Relaxed crystal structures

LiZr2S4 (Fd-3m), relaxed in r2SCAN:
{"group": "Fd-3m", "origin": 2, "cell": {"a": 10.602}, "sites": [["Li", "8a", 0.125, 0.125, 0.125], ["Zr", "16d", 0.5, 0.5, 0.5], ["S", "32e", 0.256, 0.256, 0.256]]}

LiLu2S4 (Fd-3m), relaxed in r2SCAN:
{"group": "Fd-3m", "origin": 2, "cell": {"a": 10.901}, "sites": [["Li", "8a", 0.125, 0.125, 0.125], ["Lu", "16d", 0.5, 0.5, 0.5], ["S", "32e", 0.2561, 0.2561, 0.2561]]}

CuZr2Se4 (Fd-3m), relaxed in r2SCAN:
{"group": "Fd-3m", "origin": 2, "cell": {"a": 10.902}, "sites": [["Cu", "8a", 0.125, 0.125, 0.125], ["Zr", "16d", 0.5, 0.5, 0.5], ["Se", "32e", 0.2513, 0.2513, 0.2513]]}

FeTi2S4 (Fd-3m), relaxed in r2SCAN:
{"group": "Fd-3m", "origin": 2, "cell": {"a": 10.1}, "sites": [["Fe", "8a", 0.125, 0.125, 0.125], ["Ti", "16d", 0.5, 0.5, 0.5], ["S", "32e", 0.255, 0.255, 0.255]]}

NiTi2S4 (Fd-3m), relaxed in r2SCAN:
{"group": "Fd-3m", "origin": 2, "cell": {"a": 9.856}, "sites": [["Ni", "8a", 0.125, 0.125, 0.125], ["Ti", "16d", 0.5, 0.5, 0.5], ["S", "32e", 0.2522, 0.2522, 0.2522]]}
